Relaxed point defects in ZrAu4 (Pnma)

Each is one defect in a periodic cell, named by the atoms that it adds and removes. Nearby atoms may have rearranged, and its site needn't be the most stable one. Unless it was free, the lattice is the bulk crystal's, which may come from another functional.

One Zr vacancy (Au64Zr15), relaxed in r2SCAN:
79
Lattice="10.1451 0 0 -5.0725 -9.8536 0 0 0 -14.4601" pbc="T T T"
Au 1.722 -6.156 -14.453
Au 6.795 -1.234 -14.453
Au -1.763 -8.622 -14.413
Au 3.384 -8.622 -14.441
Au -1.72 -3.694 -14.446
Au 3.353 -3.696 -14.446
Zr 0.792 -8.622 -13.07
Au -0.828 -6.177 -12.995
Au 4.279 -6.227 -13.009
Zr 0.781 -3.652 -13.039
Zr 5.853 -3.738 -13.039
Au 4.244 -1.214 -12.995
Au 9.352 -1.163 -13.009
Au -1.75 -8.622 -11.553
Au 3.348 -8.622 -11.578
Au 6.71 -6.231 -11.642
Au 1.657 -6.145 -11.63
Au 1.637 -1.159 -11.642
Au 6.729 -1.246 -11.63
Au -1.75 -3.708 -11.545
Au 3.322 -3.682 -11.545
Au -4.268 -8.622 -10.18
Au 0.798 -8.622 -10.143
Au -0.897 -6.167 -10.081
Au 4.201 -6.184 -10.104
Au 0.79 -3.692 -10.147
Au 5.863 -3.699 -10.147
Au 4.176 -1.223 -10.081
Au 9.273 -1.206 -10.104
Zr 3.339 -8.622 -8.655
Au 1.734 -6.164 -8.704
Au 6.794 -6.168 -8.705
Au 1.722 -1.222 -8.705
Au 6.806 -1.227 -8.704
Zr -1.746 -8.622 -8.646
Zr -1.745 -3.695 -8.648
Zr 3.328 -3.695 -8.648
Au -4.256 -8.622 -7.215
Au 0.822 -8.622 -7.224
Au -0.816 -6.157 -7.231
Au 4.258 -6.161 -7.237
Au 0.818 -3.695 -7.234
Au 5.89 -3.695 -7.234
Au 4.257 -1.233 -7.231
Au 9.331 -1.229 -7.237
Au -1.72 -8.622 -5.758
Au 3.351 -8.622 -5.761
Zr 1.745 -6.162 -5.816
Zr 6.815 -6.158 -5.816
Au -1.722 -3.694 -5.77
Au 3.351 -3.696 -5.77
Zr 1.743 -1.232 -5.816
Zr 6.818 -1.228 -5.816
Au -4.169 -8.622 -4.353
Au 0.897 -8.622 -4.371
Au 0.9 -3.698 -4.382
Au 5.972 -3.693 -4.382
Au -0.796 -6.161 -4.31
Au 4.285 -6.152 -4.312
Au 4.277 -1.229 -4.31
Au 9.357 -1.238 -4.312
Au 1.746 -6.154 -2.908
Au 6.816 -6.159 -2.897
Au 1.743 -1.231 -2.897
Au 6.818 -1.237 -2.908
Au -1.676 -8.622 -2.811
Au 3.46 -8.622 -2.829
Au -1.642 -3.699 -2.833
Au 3.431 -3.691 -2.833
Au 0.817 -8.622 -1.476
Au -4.271 -8.622 -1.369
Zr -0.799 -6.174 -1.398
Zr 4.286 -6.171 -1.396
Au 0.81 -3.701 -1.45
Au 5.882 -3.689 -1.45
Zr 4.273 -1.217 -1.398
Zr 9.358 -1.219 -1.396
Au 6.781 -6.192 -0.002
Au 1.709 -1.198 -0.002
